Relaxed structures from a DFT study of one Kr atom in borophosphosilicate glass with three B and two P to 14 Si (modelled as Si28B6P4O75)

They can include metastable forms, forms that only their symmetry keeps from distorting, and reference structures, such as a clean host or a free molecule. Many lattices were held, and may come from another functional. Learned potentials proposed many of the starting structures, and made any amorphous part.

A cell of the film with one added Kr (6 B, 1 Kr, 75 O, 4 P and 28 Si atoms), relaxed in r2SCAN+rVV10:
114
Lattice="11.586 -0.1033 0.2494 -0.1051 11.793 0.2544 0.2481 0.2535 11.7058" pbc="T T T"
O 8.633 1.418 0.261
Si 7.565 2.639 0.256
Kr 7.971 7.649 0.401
P 1.798 9.923 0.532
O 2.246 8.43 0.728
Si 2.003 6.814 0.808
Si 5.665 10.553 0.922
O 6.246 2.14 1.046
O 8.132 3.946 0.992
B 5.373 7.78 1.097
O 7.267 10.88 1.099
O 0.469 6.534 1.155
O 10.413 8.439 1.342
O 5.268 9.089 1.463
O 9.654 5.779 1.936
O 1.163 10.306 1.925
O 4.956 11.65 1.872
O 2.918 6.214 1.983
Si 10.693 6.998 2.024
O 5.632 6.879 2.103
O 11.53 0.77 2.234
Si 5.551 1.286 2.201
O 10.241 3.049 2.218
Si 9.157 4.255 2.195
O 2.515 0.662 2.433
O 4.297 2.134 2.767
Si 1.003 11.701 2.78
O 9.024 0.671 2.949
Si 10.359 1.619 2.959
B 3.125 1.594 3.197
O 6.502 1.093 3.498
O 8.365 4.15 3.606
Si 2.828 6.05 3.588
O 10.862 7.368 3.619
Si 5.655 7.023 3.726
Si 7.844 0.388 4.03
O 2.531 4.543 4.021
O 1.536 6.921 4.109
O 6.011 8.5 4.225
O 11.317 4.961 4.324
P 0.034 6.468 4.311
O 4.162 6.642 4.253
O 0.616 11.253 4.265
O 2.601 1.98 4.399
O 6.748 6.046 4.375
O 10.677 1.868 4.541
O 7.442 10.618 4.573
Si 7.643 4.813 4.876
Si 2.858 3.412 5.113
Si 6.37 9.641 5.289
B 1.144 10.494 5.256
O 8.329 1.044 5.434
O 4.385 3.715 5.539
O 6.746 3.689 5.604
O 5.023 10.456 5.667
O 2.42 10.675 5.681
O 0.302 9.55 5.76
Si 9.777 1.615 5.856
B 5.553 3.181 6.005
O 8.765 5.288 5.97
O 11.302 6.874 5.987
O 1.881 3.42 6.404
Si 0.405 8.179 6.583
O 6.976 8.968 6.644
Si 3.732 10.598 6.619
O 10.526 0.488 6.776
O 9.624 2.917 6.76
O 5.538 2.156 6.891
O 1.953 7.836 6.867
Si 9.259 4.4 7.24
O 3.927 0.133 7.25
O 1.038 1.186 7.663
O 3.631 9.339 7.651
Si 1.778 2.651 7.823
B 2.729 8.359 7.885
Si 4.55 1.442 7.957
O 10.642 4.932 7.964
P 11.187 0.509 8.196
O 11.115 8.213 8.164
Si 7.324 9.409 8.161
O 8.049 4.425 8.282
O 8.917 9.69 8.259
O 3.259 2.343 8.388
O 6.491 10.757 8.476
O 11.337 10.767 8.679
O 0.815 3.543 8.777
O 3.197 5.205 8.829
O 5.463 4.352 8.904
B 4.56 5.373 8.924
Si 10.373 9.446 8.876
O 4.954 6.678 9.094
O 2.533 7.862 9.136
O 5.497 1.089 9.216
O 0.722 5.946 9.241
O 10.456 1.177 9.259
P 11.372 4.591 9.32
O 6.934 8.325 9.292
Si 7.011 4.462 9.493
Si 2.265 6.328 9.574
Si 6.348 11.631 9.836
Si 6.127 7.185 10.095
O 7.078 5.88 10.28
O 7.864 11.924 10.348
O 10.483 4.35 10.442
O 10.296 9.055 10.429
O 7.308 3.246 10.478
O 5.642 10.822 11.036
O 2.586 6.297 11.151
O 0.786 10.115 11.313
O 5.434 7.629 11.493
Si 10.78 9.732 11.808
O 3.087 11.054 11.75
Si 8.569 11.913 11.823
O 9.964 11.1 11.997

A cell of the film with one added Kr (6 B, 1 Kr, 75 O, 4 P and 28 Si atoms), relaxed in r2SCAN+rVV10:
114
Lattice="11.586 -0.1033 0.2494 -0.1051 11.793 0.2544 0.2481 0.2535 11.7058" pbc="T T T"
O 8.66 1.211 0.328
Si 7.544 2.392 0.334
O 2.207 8.371 0.571
Si 1.947 6.754 0.695
O 0.369 6.489 0.831
O 6.172 1.764 0.919
B 6.055 7.827 1.148
O 9.864 8.037 1.111
O 7.961 3.646 1.239
Si 5.665 10.484 1.16
O 7.276 10.717 1.218
O 0.934 10.303 1.381
O 5.329 8.938 1.481
Si 10.583 6.77 1.819
O 9.606 5.524 1.91
O 2.801 6.176 1.935
O 2.228 0.709 1.959
O 11.174 0.495 2.103
O 6.232 6.884 2.119
Si 5.414 1.248 2.235
Si 9.049 4.082 2.34
O 4.994 11.45 2.28
O 4.062 2.091 2.421
O 10.157 2.908 2.399
Si 0.83 11.565 2.395
B 2.809 1.659 2.74
Si 10.182 1.405 2.98
O 8.708 0.703 3.053
O 11.025 7.259 3.325
Si 2.933 6.141 3.549
O 6.293 1.488 3.584
Si 5.886 7.16 3.694
O 2.187 2.17 3.838
O 8.323 4.171 3.778
O 0.732 10.898 3.843
O 4.335 6.783 3.999
O 1.665 7.037 4.111
O 6.145 8.694 4.088
Si 7.558 0.694 4.202
O 2.756 4.697 4.188
P 0.155 6.568 4.218
Kr 9.352 9.482 4.203
O 11.501 5.028 4.431
O 10.692 1.446 4.527
O 6.918 6.296 4.56
Si 2.785 3.254 4.893
O 6.921 11.047 4.914
Si 7.615 4.924 5.009
B 1.113 10.693 5.116
O 4.322 2.979 5.27
Si 6.058 9.749 5.291
O 8.231 1.398 5.508
O 4.508 10.131 5.499
O 6.462 3.978 5.582
O 2.218 11.29 5.635
O 11.262 7.186 5.752
Si 9.803 1.612 5.86
O 0.344 9.854 5.87
B 5.473 3.152 5.989
O 8.756 5.289 6.114
O 1.877 3.131 6.232
O 10.056 3.026 6.546
Si 0.28 8.396 6.525
Si 3.481 10.819 6.529
O 6.622 9.064 6.644
O 4.252 0.302 6.948
O 10.322 0.471 6.903
O 1.754 7.943 6.989
O 5.643 2.471 7.15
Si 9.503 4.373 7.217
O 0.913 1.101 7.718
Si 1.761 2.518 7.722
O 3.1 9.778 7.702
O 10.828 5.063 7.896
B 2.584 8.55 7.911
Si 4.625 1.504 7.951
O 10.831 8.345 7.995
O 8.671 9.912 8.045
Si 7.151 9.345 8.135
P 11.025 0.543 8.306
O 3.222 2.233 8.346
O 8.429 4.028 8.344
O 0.926 3.561 8.635
Si 10.04 9.503 8.778
O 3.677 5.321 8.853
O 6.168 10.402 8.852
O 11.045 10.804 8.889
O 5.907 4.503 8.961
O 1.1 5.975 8.957
O 7.198 7.972 8.972
O 2.888 7.884 9.054
O 5.465 1.003 9.226
P 11.632 4.714 9.208
O 10.359 1.344 9.32
B 4.978 5.433 9.285
Si 7.437 4.36 9.543
Si 2.589 6.354 9.485
O 5.299 6.534 10.048
Si 6.165 11.514 10.031
O 9.723 8.908 10.249
O 7.787 5.779 10.269
Si 6.825 7.08 10.259
O 10.831 4.598 10.413
O 7.734 11.733 10.441
O 7.458 3.134 10.559
O 2.565 10.798 10.936
O 2.676 6.244 11.083
O 0.435 9.417 11.079
O 5.406 11.044 11.37
O 6.861 7.947 11.612
Si 10.411 9.356 11.638
P 1.751 9.937 11.765
O 9.899 10.854 11.938
Si 8.528 11.72 11.872

A cell of the film with one added Kr (6 B, 1 Kr, 75 O, 4 P and 28 Si atoms), relaxed in r2SCAN+rVV10:
114
Lattice="11.5217 0.0742 -0.0318 0.0749 11.6752 -0.374 -0.0308 -0.3733 11.58" pbc="T T T"
O 1.993 3.352 0.212
Si 8.477 8.117 0.245
O 3.781 10.44 0.267
O 6.32 11.084 0.251
Si 7.169 0.726 0.395
Si 3.582 3.634 0.352
O 3.927 5.221 0.445
O 1.859 6.574 0.365
O 4.17 7.702 0.353
Si 0.268 0.75 0.47
O 9.149 9.558 0.468
O 11.115 11.309 0.834
P 3.352 6.614 0.852
O 8.598 0.468 1.093
O 9.478 5.114 1.093
O 6.464 1.98 1.159
Si 5.037 10.786 1.195
Si 9.589 10.91 1.212
B 1.144 3.187 1.283
O 0.37 2.074 1.395
O 4.077 2.989 1.742
O 8.261 7.401 1.689
Si 5.245 1.997 2.228
O 1.132 4.13 2.267
Si 8.827 5.992 2.285
O 5.428 9.696 2.331
O 4.646 0.505 2.373
O 3.171 6.567 2.415
Kr 1.551 9.27 2.457
O 9.471 10.713 2.809
O 7.565 5.215 2.937
O 10.016 6.275 3.337
O 5.302 5.467 3.459
O 5.729 2.532 3.684
B 6.597 5.833 3.686
B 5.332 9.793 3.696
Si 1.449 3.972 3.847
Si 3.787 5.867 3.752
O 2.913 4.584 4.147
O 11.349 0.451 4.17
O 1.535 2.403 4.194
O 4.217 10.365 4.241
Si 10.281 11.046 4.164
O 6.925 6.823 4.547
O 6.33 9.347 4.502
O 0.34 4.774 4.693
Si 10.554 5.799 4.778
O 10.969 9.712 4.78
Si 0.954 1.163 5.037
O 3.62 6.939 4.996
O 6.897 0.965 5.171
P 5.745 2.042 5.167
O 4.428 1.224 5.312
Si 7.159 8.218 5.29
O 8.724 8.559 5.258
Si 3.746 11.493 5.276
O 2.112 0.121 5.432
O 9.369 4.97 5.486
O 10.953 7.146 5.592
O 9.219 -0.045 5.674
Si 10.262 8.602 5.723
Si 8.164 1.031 6.238
O 8.796 2.504 6.204
O 5.92 3.087 6.159
O 0.254 1.759 6.36
O 5.296 5.739 6.515
P 4.124 6.604 6.458
Si 9.187 3.973 6.748
O 4.02 11.038 6.791
O 6.778 8.21 6.87
O 4.392 8.007 7.096
O 2.874 6.015 7.201
O 10.4 9.064 7.261
O 1.762 3.654 7.386
Si 0.379 2.86 7.517
O 10.658 3.943 7.464
O 7.59 0.531 7.645
O 8.109 4.634 7.725
B 5.7 8.031 7.674
Si 2.732 4.684 8.154
O 10.894 -0.17 8.516
O 4.117 3.965 8.46
Si 10.246 10.059 8.498
O 6.023 10.696 8.495
Si 4.534 -0.221 8.608
O 4.798 1.375 8.551
Si 7.48 11.414 8.659
O 9.418 1.847 8.921
O 0.415 1.986 8.923
O 8.695 10.341 8.863
O 5.779 7.893 9.006
Si 4.972 2.83 9.219
Si 7.536 4.525 9.223
P 10.678 1.202 9.259
O 6.497 3.302 9.351
O 3.557 11.026 9.373
O 2.069 5.145 9.543
O 6.805 5.89 9.674
O 11.092 9.474 9.734
B 6.573 7.214 9.887
O 0.523 7.258 9.897
B 0.676 8.608 9.968
O 8.809 4.306 10.201
O 1.901 9.133 10.233
O 7.297 0.624 10.394
Si 1.051 5.884 10.535
Si 2.76 10.439 10.642
O 4.341 2.637 10.705
O 10.813 0.878 10.759
O 11.325 4.978 10.803
O 9.457 6.778 10.993
O 7.095 7.892 10.955
Si 9.753 5.184 11.144
O 1.683 -0.074 11.54

A cell of the film with one added Kr (6 B, 1 Kr, 75 O, 4 P and 28 Si atoms), relaxed in r2SCAN+rVV10:
114
Lattice="11.5217 0.0742 -0.0318 0.0749 11.6752 -0.374 -0.0308 -0.3733 11.58" pbc="T T T"
O 2.005 3.359 0.221
Si 8.496 8.125 0.213
O 1.842 6.607 0.346
O 4.172 7.701 0.312
O 3.765 10.414 0.327
O 6.315 11.054 0.264
Si 7.169 0.689 0.379
Si 3.588 3.653 0.38
O 9.207 9.543 0.437
Si 0.315 0.721 0.458
O 3.896 5.238 0.556
O 11.166 11.278 0.827
P 3.326 6.658 0.86
O 8.624 0.423 1.014
O 9.469 5.147 1.088
O 6.486 1.946 1.163
Si 5.042 10.766 1.227
Si 9.628 10.898 1.18
B 1.152 3.173 1.283
O 0.433 2.026 1.401
O 4.095 2.963 1.743
O 8.268 7.437 1.665
Si 5.268 1.981 2.234
O 1.079 4.127 2.254
Si 8.794 6.021 2.269
O 4.67 0.491 2.397
O 3.109 6.712 2.422
O 5.435 9.683 2.371
O 9.491 10.743 2.78
O 7.49 5.275 2.878
Kr 9.303 2.653 3.13
O 5.239 5.565 3.425
O 9.958 6.276 3.351
B 6.543 5.901 3.645
O 5.756 2.532 3.685
Si 3.724 5.955 3.736
B 5.294 9.799 3.731
Si 1.415 3.994 3.833
O 2.867 4.65 4.092
Si 10.322 11.044 4.131
O 11.435 0.406 4.157
O 1.542 2.432 4.202
O 4.155 10.372 4.231
O 6.909 6.867 4.519
O 6.269 9.382 4.581
O 0.3 4.779 4.687
O 10.972 9.677 4.717
Si 10.511 5.797 4.785
Si 0.964 1.191 5.049
O 3.553 6.983 5.013
O 6.945 0.971 5.165
P 5.784 2.037 5.168
O 4.478 1.206 5.318
Si 7.138 8.238 5.307
O 8.699 8.601 5.26
Si 3.755 11.503 5.299
O 2.131 0.196 5.521
O 9.333 4.973 5.508
O 9.284 -0.015 5.648
O 10.911 7.142 5.596
Si 10.247 8.611 5.698
Si 8.204 1.022 6.241
O 5.95 3.081 6.162
O 0.199 1.804 6.33
O 8.789 2.51 6.288
O 5.26 5.733 6.452
P 4.097 6.611 6.45
Si 9.165 3.994 6.785
O 4.052 11.021 6.799
O 6.781 8.172 6.892
O 4.39 8.002 7.102
O 2.868 6.016 7.223
O 10.414 9.097 7.225
O 1.743 3.663 7.371
Si 0.353 2.88 7.509
O 10.641 3.975 7.495
O 7.633 0.473 7.63
B 5.694 8.009 7.686
O 8.092 4.678 7.751
Si 2.734 4.665 8.15
Si 4.64 11.412 8.249
O 4.116 3.923 8.419
O 10.901 -0.16 8.515
Si 10.272 10.059 8.486
O 6.057 10.649 8.475
O 4.807 1.338 8.606
Si 7.504 11.38 8.654
O 0.407 1.996 8.908
O 8.727 10.322 8.888
O 9.409 1.836 8.964
O 5.756 7.854 9.016
Si 4.974 2.818 9.221
Si 7.524 4.523 9.247
P 10.683 1.204 9.27
O 6.5 3.286 9.339
O 3.614 10.94 9.393
O 2.093 5.104 9.56
O 6.78 5.868 9.738
O 11.142 9.464 9.7
O 0.537 7.228 9.835
B 6.561 7.203 9.905
B 0.706 8.576 9.941
O 8.805 4.29 10.211
O 1.93 9.076 10.255
O 7.269 0.597 10.378
Si 1.056 5.869 10.516
O 4.352 2.702 10.716
Si 2.79 10.385 10.657
O 10.851 0.876 10.766
O 11.326 4.97 10.796
O 7.109 7.917 10.935
O 9.458 6.774 10.955
Si 9.754 5.184 11.134
O 1.715 -0.103 11.495

A cell of the film with one added Kr (6 B, 1 Kr, 75 O, 4 P and 28 Si atoms), relaxed in r2SCAN+rVV10:
114
Lattice="11.5217 0.0742 -0.0318 0.0749 11.6752 -0.374 -0.0308 -0.3733 11.58" pbc="T T T"
O 2.002 3.374 0.256
O 4.158 7.726 0.293
Si 8.52 8.108 0.256
O 3.767 10.474 0.301
O 6.325 11.09 0.279
Si 7.175 0.732 0.405
Si 3.587 3.666 0.408
O 1.84 6.617 0.368
Si 0.276 0.753 0.451
O 3.901 5.255 0.537
O 9.204 9.543 0.476
O 11.162 11.294 0.831
P 3.333 6.675 0.855
O 8.63 0.457 1.042
O 9.501 5.099 1.085
O 6.496 1.985 1.195
Si 5.036 10.805 1.22
Si 9.623 10.915 1.195
B 1.109 3.205 1.287
O 0.334 2.09 1.36
O 8.3 7.393 1.697
O 4.099 3 1.78
Si 5.275 2.014 2.26
O 1.045 4.146 2.274
Si 8.835 5.967 2.276
O 5.401 9.697 2.349
O 4.673 0.523 2.406
O 3.152 6.717 2.422
O 9.481 10.762 2.793
O 7.547 5.2 2.892
O 10.009 6.229 3.344
O 5.269 5.479 3.362
B 6.564 5.834 3.606
O 5.773 2.555 3.713
Si 3.773 5.921 3.71
B 5.251 9.792 3.708
Si 1.42 4.004 3.841
O 2.882 4.643 4.077
Si 10.302 11.062 4.148
O 11.387 0.455 4.167
O 1.543 2.437 4.194
O 4.116 10.37 4.214
O 6.874 6.837 4.459
O 6.211 9.349 4.559
O 0.335 4.792 4.735
O 10.969 9.703 4.736
Si 10.526 5.788 4.801
Si 0.954 1.205 5.048
O 3.671 6.937 5.003
O 8.692 8.585 5.052
O 6.918 0.94 5.172
P 5.772 2.022 5.182
Si 7.142 8.216 5.214
O 4.446 1.216 5.273
Si 3.741 11.512 5.278
O 2.111 0.194 5.513
O 9.344 4.949 5.498
O 10.874 7.155 5.605
O 9.251 -0.035 5.671
Si 10.185 8.618 5.655
O 8.789 2.494 6.241
O 5.941 3.024 6.218
Si 8.176 1.013 6.25
O 0.214 1.821 6.338
O 5.353 5.641 6.44
P 4.209 6.54 6.437
Si 9.166 3.968 6.774
O 6.896 8.153 6.823
O 4.093 11.055 6.774
Kr 1.733 9.046 6.971
O 4.528 7.924 7.089
O 2.953 5.981 7.197
O 10.154 9.099 7.192
O 1.746 3.67 7.423
Si 0.357 2.881 7.53
O 10.635 3.964 7.5
O 7.6 0.486 7.649
B 5.833 7.982 7.647
O 8.085 4.637 7.744
Si 2.76 4.674 8.17
O 10.836 -0.178 8.466
O 4.132 3.931 8.464
Si 10.181 10.055 8.465
O 6.023 10.676 8.525
Si 4.536 -0.248 8.629
O 4.78 1.349 8.634
Si 7.465 11.419 8.69
O 9.393 1.846 8.943
O 0.392 1.962 8.907
O 5.923 7.888 8.979
O 8.675 10.361 8.959
P 10.652 1.181 9.243
Si 4.979 2.817 9.262
Si 7.541 4.505 9.251
O 6.508 3.278 9.377
O 3.534 10.942 9.351
O 2.123 5.165 9.563
O 11.086 9.445 9.643
O 6.809 5.856 9.745
O 0.533 7.246 9.851
B 6.632 7.197 9.912
B 0.661 8.598 9.951
O 8.837 4.29 10.199
O 1.85 9.134 10.336
O 7.249 0.654 10.404
Si 1.067 5.892 10.526
O 10.811 0.821 10.731
Si 2.747 10.435 10.664
O 4.352 2.691 10.755
O 11.353 4.968 10.789
O 9.489 6.766 10.994
O 7.13 7.883 10.983
Si 9.781 5.171 11.139
O 1.704 -0.029 11.52

A cell of the film with one added Kr (6 B, 1 Kr, 75 O, 4 P and 28 Si atoms), relaxed in r2SCAN+rVV10:
114
Lattice="11.5217 0.0742 -0.0318 0.0749 11.6752 -0.374 -0.0308 -0.3733 11.58" pbc="T T T"
O 1.953 3.348 0.245
Si 7.14 0.617 0.301
O 4.325 7.585 0.305
Si 8.509 8.052 0.253
O 3.78 10.315 0.304
O 6.341 10.956 0.256
Si 3.547 3.576 0.39
O 1.953 6.586 0.363
Si 0.367 0.711 0.482
O 9.151 9.5 0.514
O 3.943 5.139 0.587
O 11.158 11.24 0.752
O 8.636 0.43 0.86
P 3.438 6.59 0.877
O 6.424 1.866 1.066
O 9.497 5.019 1.106
Si 9.602 10.919 1.108
Si 5.057 10.664 1.209
B 1.154 3.142 1.349
O 0.5 1.958 1.512
O 4.027 2.845 1.74
O 8.166 7.298 1.652
Si 5.239 1.884 2.174
O 1.091 4.121 2.295
Si 8.751 5.894 2.251
O 4.673 0.391 2.371
O 3.241 6.686 2.439
O 5.441 9.589 2.362
O 9.401 10.944 2.702
O 7.467 5.103 2.858
O 9.885 6.214 3.342
O 5.765 2.457 3.595
O 5.241 5.42 3.552
B 6.563 5.732 3.675
B 5.321 9.715 3.725
Si 3.764 5.971 3.822
Si 1.389 4.025 3.884
Si 10.272 11.092 4.045
O 11.366 0.504 4.179
O 1.571 2.468 4.247
O 2.783 4.769 4.209
O 4.246 10.383 4.237
O 10.871 9.638 4.425
O 6.989 6.684 4.543
O 6.256 9.201 4.563
O 0.207 4.736 4.708
Si 10.448 5.798 4.787
O 3.75 7.071 5.032
Si 0.98 1.203 5.05
P 5.77 2.075 5.105
O 6.918 1.001 5.173
O 4.468 1.252 5.334
Si 7.134 8.083 5.31
Si 3.764 11.515 5.262
O 2.141 0.148 5.379
O 8.663 8.565 5.354
O 10.887 7.175 5.503
O 9.237 -0.093 5.626
O 9.274 5.011 5.564
Si 10.268 8.662 5.572
O 5.928 3.222 5.988
O 8.902 2.463 6.123
Si 8.219 1.016 6.186
O 0.33 1.781 6.407
P 3.203 7.32 6.502
O 1.904 7.963 6.569
Si 9.181 3.92 6.757
O 6.67 7.874 6.849
O 3.984 11.059 6.784
O 10.596 9.387 6.971
O 3.307 5.903 7.169
O 4.333 8.14 7.178
O 1.794 3.762 7.371
O 10.664 3.963 7.446
Si 0.428 2.932 7.521
O 7.662 0.577 7.615
B 5.611 7.897 7.689
O 8.02 4.366 7.76
Si 2.878 4.677 8.144
Kr 9.377 7 8.232
Si 4.685 11.366 8.2
Si 10.384 10.146 8.35
O 6.111 10.57 8.285
O 4.212 3.85 8.44
Si 7.533 11.342 8.548
O 11.027 -0.053 8.577
O 4.899 1.284 8.594
O 8.814 10.348 8.725
O 9.458 1.879 9.002
O 0.458 2.123 8.962
O 5.72 7.72 9.018
P 10.755 1.298 9.321
Si 5.008 2.73 9.288
Si 7.566 4.387 9.302
O 3.729 10.924 9.415
O 6.527 3.179 9.543
O 2.221 5.168 9.538
O 11.18 9.413 9.539
O 6.784 5.745 9.698
B 6.583 7.081 9.871
O 0.595 7.209 9.872
B 0.753 8.559 9.851
O 8.905 4.313 10.203
O 1.968 9.088 10.154
O 7.205 0.485 10.296
Si 1.156 5.861 10.532
Si 2.834 10.359 10.629
O 4.26 2.58 10.715
O 10.939 1.001 10.821
O 11.43 4.947 10.82
O 7.201 7.808 10.852
O 9.603 6.741 11.14
Si 9.857 5.139 11.189
O 1.759 -0.135 11.501

A cell of the film with one added Kr (6 B, 1 Kr, 75 O, 4 P and 28 Si atoms), relaxed in r2SCAN+rVV10:
114
Lattice="11.5217 0.0742 -0.0318 0.0749 11.6752 -0.374 -0.0308 -0.3733 11.58" pbc="T T T"
Si 8.54 8.101 0.17
O 6.338 11.079 0.21
O 2.097 3.298 0.257
O 3.778 10.437 0.304
Si 0.33 0.72 0.444
Si 7.228 0.701 0.378
Si 3.66 3.678 0.448
O 1.862 6.641 0.362
O 4.194 7.733 0.42
O 9.225 9.531 0.421
O 3.901 5.272 0.61
O 11.189 11.266 0.801
P 3.325 6.688 0.926
O 8.649 0.419 1.082
O 6.548 1.962 1.162
O 9.532 5.133 1.184
Si 5.068 10.792 1.178
Si 9.662 10.874 1.188
B 1.225 3.135 1.306
O 0.469 2.01 1.413
O 8.257 7.426 1.619
O 4.197 3.035 1.824
Si 5.345 1.996 2.249
O 4.702 0.518 2.347
O 1.18 4.099 2.269
Si 8.774 6.036 2.291
O 5.468 9.718 2.321
O 3.051 6.728 2.478
O 9.57 10.693 2.788
O 7.431 5.319 2.867
O 9.884 6.312 3.419
O 5.185 5.642 3.485
B 6.492 6.024 3.573
O 5.859 2.477 3.727
B 5.367 9.797 3.681
Si 3.671 6.04 3.83
Si 1.444 3.985 3.861
Si 10.419 10.988 4.131
O 11.468 0.423 4.151
O 1.623 2.423 4.223
O 2.836 4.726 4.214
O 6.859 7.093 4.324
O 4.157 10.097 4.264
O 6.465 9.615 4.474
O 0.244 4.713 4.645
O 11.091 9.618 4.682
Si 10.489 5.767 4.807
Si 1.06 1.144 5.03
O 4.633 0.896 5.108
O 7.13 0.855 5.069
P 5.882 1.8 5.137
O 3.535 7.093 5.06
Si 7.211 8.387 5.205
O 8.794 8.595 5.24
Si 3.802 11.32 5.252
O 2.214 0.099 5.408
O 9.328 4.926 5.544
O 10.933 7.082 5.631
O 9.409 -0.119 5.699
Si 10.351 8.586 5.694
Si 8.321 0.945 6.22
O 8.921 2.434 6.198
O 5.936 2.681 6.291
O 0.396 1.712 6.383
Kr 5.909 5.372 6.507
P 3.132 7.416 6.554
O 1.932 8.221 6.694
Si 9.31 3.883 6.786
O 6.75 8.269 6.757
O 4.11 11.014 6.79
O 4.398 8.115 7.107
O 10.458 9.113 7.206
O 3.066 6.009 7.252
O 1.893 3.661 7.386
O 10.812 3.923 7.412
Si 0.526 2.836 7.516
O 7.692 0.466 7.614
B 5.702 8.001 7.584
O 8.298 4.484 7.858
Si 2.837 4.7 8.184
Si 4.669 11.395 8.254
O 10.986 -0.16 8.542
O 4.21 3.95 8.505
Si 10.335 10.059 8.472
O 6.105 10.669 8.493
Si 7.563 11.382 8.648
O 4.784 1.325 8.685
O 9.516 1.868 8.879
O 0.516 1.991 8.94
O 5.853 7.711 8.888
O 8.787 10.327 8.87
P 10.763 1.217 9.261
Si 5.029 2.796 9.288
Si 7.658 4.393 9.324
O 6.577 3.205 9.37
O 3.627 10.877 9.359
O 2.148 5.112 9.581
O 6.925 5.783 9.702
O 11.176 9.437 9.691
B 6.677 7.121 9.802
O 0.547 7.193 9.831
B 0.733 8.541 9.923
O 1.956 9.029 10.266
O 7.378 0.604 10.379
O 8.876 4.176 10.358
Si 1.094 5.86 10.536
Si 2.792 10.362 10.63
O 10.853 0.924 10.773
O 4.453 2.733 10.8
O 7.201 7.885 10.811
O 11.395 4.929 10.853
O 9.524 6.713 10.984
Si 9.828 5.131 11.222
O 1.708 -0.119 11.436

A cell of the film with one added Kr (6 B, 1 Kr, 75 O, 4 P and 28 Si atoms), relaxed in r2SCAN+rVV10:
114
Lattice="11.4951 -0.2187 0.25 -0.2227 11.9696 -0.2084 0.2532 -0.2089 11.893" pbc="T T T"
B 1.716 1.505 0.145
O 1.954 2.84 0.349
O 4.807 7.076 0.254
O 3.912 4.613 0.615
O 6.533 5.193 0.575
O 5.261 9.575 0.935
O 11.284 10.056 0.853
Si 5.055 5.687 1.032
O 1.06 0.75 1.079
O 4.538 1.371 1.109
O 8.621 3.626 1.143
Si 2.724 3.798 1.389
Si 0.626 11.288 1.573
Kr 9.709 6.621 1.858
O 2.038 10.658 2.04
O 1.734 4.821 2.12
B 4.439 2.027 2.327
O 6.379 11.581 2.276
Si 5.692 10.131 2.381
O 7.921 1.695 2.503
O 3.449 2.911 2.548
P 8.513 3.139 2.607
O 5.013 5.905 2.623
O 10.037 2.83 2.901
O 6.773 9.159 3.116
O 11.19 11.193 3.129
Si 6.716 0.964 3.316
O 5.364 1.826 3.297
O 4.374 10.348 3.262
O 7.805 3.998 3.542
Si 2.806 10.623 3.475
O 8.647 10.561 3.542
Si 1.508 5.409 3.599
O 1.961 6.961 3.607
B 7.991 9.358 3.722
O 0.603 2.389 3.908
Si 9.96 11.305 4.13
O 11.429 5.153 4.169
Si 5.174 6.303 4.178
P 10.659 2.279 4.273
O 2.79 0.107 4.369
O 2.27 9.411 4.401
O 9.871 0.949 4.542
O 6.701 6.55 4.548
O 4.326 7.666 4.467
O 8.555 8.388 4.5
Si 2.731 7.891 4.677
O 2.302 4.627 4.768
O 7.1 0.798 4.892
O 4.614 5.124 5.125
O 9.164 5.859 5.156
Si 8.059 7.016 5.232
O 10.068 3.274 5.335
Si 10.415 4.906 5.38
B 3.455 4.52 5.501
O 10.279 10.678 5.579
B 2.768 0.402 5.707
O 2.202 1.538 6.2
O 2.341 7.443 6.177
P 6.309 0.822 6.253
O 5.089 1.608 6.268
O 5.851 11.26 6.295
O 2.994 11.388 6.351
O 3.429 3.852 6.686
O 11.074 5.219 6.808
O 7.847 7.356 6.795
O 8.062 10.155 7.038
Si 9.587 10.718 7.037
O 7.382 1.261 7.296
Si 2.415 2.734 7.263
Si 6.499 10.313 7.451
O 0.972 3.424 7.569
O 5.606 8.988 7.587
B 2.611 11.371 7.649
O 9.799 0.314 7.695
Si 2.162 7.36 7.777
Si 0.378 4.892 7.86
O 1.296 11.129 7.936
O 10.448 9.796 8.033
O 1.56 5.931 8.204
O 1.114 8.511 8.197
Si 8.689 1.328 8.284
Si 7.735 6.821 8.302
O 9.145 2.853 8.357
O 8.397 5.362 8.378
O 3.595 7.556 8.495
Si 0.407 9.915 8.47
O 2.954 2.197 8.693
O 6.167 6.745 8.747
O 3.487 11.666 8.653
Si 5.109 7.984 8.78
O 6.394 11.047 8.87
Si 9.214 4.239 9.191
O 10.779 4.623 9.316
O 8.508 7.878 9.273
Si 3.456 1.062 9.71
O 8.348 0.829 9.791
O 0.19 10.11 10.074
Si 7.332 11.478 10.1
O 5.229 8.682 10.25
O 4.848 1.502 10.388
O 8.329 10.267 10.474
O 8.511 4.105 10.626
Si 8.55 8.672 10.68
O 2.363 0.721 10.864
O 0.915 7.981 11.306
O 9.982 8.485 11.415
P 11.498 8.889 11.518
O 6.618 -0.09 11.55
O 7.402 8.054 11.631
Si 5.741 1.264 11.7
Si 5.783 8.234 11.713
O 6.759 2.49 11.833
Si 7.696 3.774 11.953
